Relaxed structures: R-3m Al4C3(0001) on F-43m BP(111)B

4 cells of Al4C3(0001) on 4 of BP(111)B, with [11-20] along [10-1]; the film is strained by −3.9% and −3.9% in the plane and +0.7% along its normal. The learned potential PET-MAD placed the film on the substrate, for up to three pairs of terminations. DFT then relaxed up to 6 Å on each side of the interface, with the rest of the substrate held and the rest of the film rigid, and the same atoms of each slab alone.

The interface (48 Al, 36 B, 36 C and 36 P atoms), relaxed in r2SCAN+rVV10:
156
Lattice="6.4021 0 0 -3.201 5.5444 0 0 0 60.48" pbc="T T F"
B 0.001 0.061 6.714
B -1.555 2.751 6.713
B 1.553 2.755 6.713
P 1.666 0.895 6.892
P 4.736 0.891 6.893
P 3.2 3.703 6.944
P -0.001 3.779 6.889
B 1.612 0.921 8.932
B 4.798 0.921 8.933
B 0.004 3.706 8.931
B 3.204 3.699 8.985
P 0.004 1.849 9.577
P 3.204 1.844 9.593
P -1.592 4.624 9.591
P 1.598 4.625 9.593
B 0 1.848 11.55
B 3.201 1.848 11.55
B -1.601 4.62 11.55
B 1.601 4.62 11.55
P 0 0 12.203
P 3.201 0 12.203
P -1.601 2.772 12.203
P 1.601 2.772 12.203
B 0 0 14.163
B 3.201 0 14.163
B -1.6 2.772 14.163
B 1.601 2.772 14.163
P 1.601 0.924 14.817
P 4.802 0.924 14.817
P 0 3.696 14.817
P 3.201 3.696 14.817
B 1.601 0.924 16.777
B 4.802 0.924 16.777
B 0 3.696 16.777
B 3.201 3.696 16.777
P 0 1.848 17.431
P 3.201 1.848 17.431
P -1.601 4.62 17.431
P 1.601 4.62 17.431
B 0 1.848 19.391
B 3.201 1.848 19.391
B -1.601 4.62 19.391
B 1.601 4.62 19.391
P 0 0 20.044
P 3.201 0 20.044
P -1.6 2.772 20.044
P 1.601 2.772 20.044
B 0 0 22.004
B 3.201 0 22.004
B -1.601 2.772 22.004
B 1.601 2.772 22.004
P 1.601 0.924 22.658
P 4.802 0.924 22.658
P 0 3.696 22.658
P 3.201 3.696 22.658
B 1.601 0.919 24.619
B 4.79 0.929 24.629
B 0.007 3.691 24.606
B 3.205 3.697 24.619
P 0 1.845 25.258
P 3.18 1.859 25.305
P -1.586 4.611 25.266
P 1.603 4.62 25.258
B -0.013 1.833 27.203
B -1.569 4.6 27.218
B 1.605 4.636 27.203
B 3.174 1.862 27.308
P 1.515 2.819 27.915
P 4.811 2.754 27.906
P -3.171 5.524 27.852
P 0.018 5.542 27.905
B 1.132 3.04 29.869
Al -2.91 5.374 30.2
Al -1.274 2.672 30.303
Al 0.247 5.307 30.303
C 0.546 1.808 30.741
C 1.906 4.163 30.741
C -1.364 4.48 30.973
C 3.98 1.395 31.191
Al 2.383 2.317 31.226
Al 0.307 1.641 32.768
Al -1.225 4.399 32.836
Al 1.93 4.453 32.768
Al 3.8 1.498 33.049
C 2.048 2.51 33.765
C -2.839 5.332 33.805
C -1.146 2.547 33.945
C 0.418 5.257 33.945
Al 5.276 0.646 34.92
Al 1.99 0.687 34.85
Al 0.43 3.444 34.879
Al 3.598 3.471 34.85
C 2.023 0.676 36.788
C 5.224 0.676 36.788
C 0.423 3.448 36.788
C 3.624 3.448 36.788
Al -1.178 2.524 37.146
Al 2.023 2.524 37.146
Al -2.778 5.296 37.146
Al 0.423 5.296 37.146
Al 2.024 0.676 38.972
Al 5.225 0.676 38.972
Al 0.423 3.448 38.972
Al 3.624 3.448 38.972
C -1.178 2.524 39.33
C 2.023 2.524 39.33
C -2.778 5.296 39.33
C 0.423 5.296 39.33
Al -1.177 2.524 41.238
Al 2.024 2.524 41.238
Al -2.777 5.296 41.238
Al 0.424 5.296 41.238
C 2.024 0.676 42.239
C 5.226 0.676 42.239
C 0.424 3.448 42.239
C 3.625 3.448 42.239
Al 0.424 1.6 43.241
Al 3.625 1.6 43.241
Al -1.177 4.372 43.241
Al 2.024 4.372 43.241
C 0.423 1.6 45.149
C 3.624 1.6 45.149
C -1.178 4.372 45.149
C 2.024 4.372 45.149
Al 2.023 0.675 45.506
Al 5.225 0.675 45.506
Al 0.423 3.448 45.506
Al 3.624 3.448 45.506
Al 0.423 1.6 47.332
Al 3.624 1.6 47.332
Al -1.177 4.372 47.332
Al 2.024 4.372 47.332
C 2.023 0.675 47.691
C 5.225 0.675 47.691
C 0.423 3.448 47.691
C 3.624 3.448 47.691
Al 2.024 0.67 49.598
Al 5.225 0.67 49.598
Al 0.423 3.442 49.598
Al 3.625 3.442 49.598
C 0.423 1.595 50.584
C 3.624 1.595 50.584
C -1.177 4.367 50.584
C 2.023 4.367 50.584
Al -1.175 2.519 51.61
Al 2.026 2.519 51.61
Al -2.776 5.291 51.61
Al 0.426 5.291 51.61
C -1.179 2.518 53.539
C 2.022 2.518 53.539
C -2.78 5.29 53.539
C 0.421 5.29 53.539
Al 0.421 1.594 53.841
Al 3.622 1.594 53.841
Al -1.179 4.367 53.841
Al 2.022 4.367 53.841

The strained slab of R-3m Al4C3(0001) alone (48 Al and 36 C atoms), relaxed in r2SCAN+rVV10:
84
Lattice="6.4021 0 0 -3.201 5.5444 0 0 0 38.4" pbc="T T F"
Al -1.175 2.52 7.62
Al 2.026 2.52 7.62
Al -2.776 5.292 7.62
Al 0.426 5.292 7.62
C 0.426 1.595 7.899
C 3.627 1.595 7.899
C -1.175 4.368 7.899
C 2.026 4.368 7.899
Al 0.425 1.596 9.828
Al 3.626 1.596 9.828
Al -1.175 4.368 9.828
Al 2.026 4.368 9.828
C -1.175 2.52 10.839
C 2.026 2.52 10.839
C -2.776 5.292 10.839
C 0.425 5.292 10.839
Al 2.026 0.672 11.84
Al 5.227 0.672 11.84
Al 0.425 3.444 11.84
Al 3.626 3.444 11.84
C 2.026 0.672 13.752
C 5.227 0.672 13.752
C 0.425 3.444 13.752
C 3.626 3.444 13.752
Al -1.175 2.52 14.11
Al 2.026 2.52 14.11
Al -2.776 5.292 14.11
Al 0.425 5.292 14.11
Al 2.026 0.672 15.936
Al 5.227 0.672 15.936
Al 0.425 3.444 15.936
Al 3.626 3.444 15.936
C -1.175 2.52 16.294
C 2.026 2.52 16.294
C -2.776 5.292 16.294
C 0.425 5.292 16.294
Al -1.175 2.52 18.202
Al 2.026 2.52 18.202
Al -2.775 5.292 18.202
Al 0.426 5.292 18.202
C 2.027 0.672 19.204
C 5.228 0.672 19.204
C 0.426 3.444 19.204
C 3.627 3.444 19.204
Al 0.426 1.596 20.205
Al 3.627 1.596 20.205
Al -1.174 4.368 20.205
Al 2.027 4.368 20.205
C 0.425 1.596 22.113
C 3.626 1.596 22.113
C -1.175 4.368 22.113
C 2.026 4.368 22.113
Al 2.026 0.671 22.47
Al 5.227 0.671 22.47
Al 0.425 3.444 22.47
Al 3.626 3.444 22.47
Al 0.425 1.596 24.297
Al 3.626 1.596 24.297
Al -1.175 4.368 24.297
Al 2.026 4.368 24.297
C 2.026 0.671 24.655
C 5.227 0.671 24.655
C 0.425 3.444 24.655
C 3.626 3.444 24.655
Al 2.026 0.666 26.562
Al 5.227 0.666 26.562
Al 0.426 3.438 26.562
Al 3.627 3.438 26.562
C 0.425 1.591 27.549
C 3.626 1.591 27.549
C -1.175 4.363 27.549
C 2.026 4.363 27.549
Al -1.173 2.515 28.574
Al 2.028 2.515 28.574
Al -2.773 5.287 28.574
Al 0.428 5.287 28.574
C -1.177 2.514 30.503
C 2.024 2.514 30.503
C -2.777 5.286 30.503
C 0.424 5.286 30.503
Al 0.424 1.591 30.805
Al 3.625 1.591 30.805
Al -1.177 4.363 30.805
Al 2.024 4.363 30.805

The interface (48 Al, 36 B, 36 C and 36 P atoms), relaxed in r2SCAN+rVV10:
156
Lattice="6.4021 0 0 -3.201 5.5444 0 0 0 64" pbc="T T F"
P 1.602 4.63 7.455
B 4.812 0.741 8.826
B 0.168 3.811 8.828
B 3.041 3.795 8.828
B 1.608 0.942 9.106
P -0.006 1.873 9.312
P 3.224 1.863 9.31
P -1.597 4.618 9.305
P 1.609 4.624 9.825
B -0.007 1.842 11.415
B 3.207 1.867 11.413
B -1.594 4.613 11.4
B 1.591 4.623 11.682
P 3.176 0.03 12.117
P -1.598 2.775 12.075
P 1.596 2.757 12.124
P -3.175 5.539 12.118
B 0 0 14.074
B 3.201 0 14.074
B -1.6 2.772 14.074
B 1.601 2.772 14.074
P 1.601 0.924 14.728
P 4.802 0.924 14.728
P 0 3.696 14.728
P 3.201 3.696 14.728
B 1.601 0.924 16.688
B 4.802 0.924 16.688
B 0 3.696 16.688
B 3.201 3.696 16.688
P 0 1.848 17.341
P 3.201 1.848 17.341
P -1.601 4.62 17.341
P 1.601 4.62 17.341
B 0 1.848 19.302
B 3.201 1.848 19.302
B -1.601 4.62 19.302
B 1.601 4.62 19.302
P 0 0 19.955
P 3.201 0 19.955
P -1.6 2.772 19.955
P 1.601 2.772 19.955
B 0 0 21.915
B 3.201 0 21.915
B -1.601 2.772 21.915
B 1.601 2.772 21.915
P 1.601 0.924 22.569
P 4.802 0.924 22.569
P 0 3.696 22.569
P 3.201 3.696 22.569
B 1.601 0.924 24.529
B 4.802 0.924 24.529
B 0 3.696 24.529
B 3.201 3.696 24.529
P 0 1.848 25.182
P 3.201 1.848 25.182
P -1.601 4.62 25.182
P 1.601 4.62 25.182
B 3.201 1.848 27.045
B 0 1.846 27.188
B -1.603 4.621 27.188
B 1.602 4.621 27.188
P 3.201 0.047 27.806
P 6.402 0 27.841
P 1.642 2.747 27.806
P 4.76 2.747 27.807
B 3.201 0.72 29.647
B 2.226 2.409 29.646
B 4.177 2.409 29.648
B 3.199 5.543 29.794
P 1.54 0.887 30.609
P 4.86 0.888 30.61
P 3.201 3.764 30.61
Al 1.596 0.917 33.041
Al 4.799 0.918 33.043
Al 3.198 3.693 33.041
Al -0.005 3.691 33.351
C 3.197 0.015 33.699
C 1.614 2.757 33.698
C 4.779 2.756 33.7
C 3.196 5.54 33.719
Al 3.198 0.014 35.623
Al 1.616 2.754 35.623
Al 4.78 2.754 35.623
Al 3.198 5.537 35.628
C -0.003 3.689 36.639
C 1.6 0.918 36.656
C 4.797 0.918 36.656
C 3.198 3.686 36.656
Al -0.003 1.845 37.634
Al 3.198 1.84 37.643
Al -1.599 4.611 37.634
Al 1.594 4.611 37.634
C -0.004 1.841 39.559
C 3.197 1.841 39.559
C -1.604 4.613 39.559
C 1.597 4.613 39.559
Al 1.597 0.917 39.917
Al 4.798 0.917 39.917
Al -0.004 3.689 39.917
Al 3.197 3.689 39.917
Al -0.004 1.841 41.743
Al 3.198 1.841 41.743
Al -1.604 4.613 41.743
Al 1.597 4.613 41.743
C 1.597 0.917 42.101
C 4.798 0.917 42.101
C -0.004 3.689 42.101
C 3.197 3.689 42.101
Al 1.597 0.917 44.009
Al 4.799 0.917 44.009
Al -0.003 3.689 44.009
Al 3.198 3.689 44.009
C -0.003 1.841 45.01
C 3.198 1.841 45.01
C -1.603 4.613 45.01
C 1.598 4.613 45.01
Al 1.598 2.765 46.012
Al 4.799 2.765 46.012
Al -0.003 5.537 46.012
Al 3.198 5.537 46.012
C 1.597 2.765 47.92
C 4.798 2.765 47.92
C -0.004 5.537 47.92
C 3.197 5.537 47.92
Al -0.004 1.841 48.277
Al 3.197 1.841 48.277
Al -1.604 4.613 48.277
Al 1.597 4.613 48.277
Al 1.597 2.765 50.103
Al 4.798 2.765 50.103
Al -0.004 5.537 50.103
Al 3.198 5.537 50.103
C -0.004 1.841 50.462
C 3.197 1.841 50.462
C -1.604 4.613 50.462
C 1.597 4.613 50.462
Al -0.003 1.835 52.369
Al 3.198 1.835 52.369
Al -1.604 4.608 52.369
Al 1.597 4.608 52.369
C 1.597 2.76 53.355
C 4.798 2.76 53.355
C -0.004 5.532 53.355
C 3.197 5.532 53.355
Al 1.599 0.912 54.381
Al 4.801 0.912 54.381
Al -0.001 3.685 54.381
Al 3.2 3.685 54.381
C 1.595 0.911 56.31
C 4.796 0.911 56.31
C -0.005 3.683 56.31
C 3.196 3.683 56.31
Al 1.595 2.76 56.612
Al 4.796 2.76 56.612
Al -0.005 5.532 56.612
Al 3.196 5.532 56.612
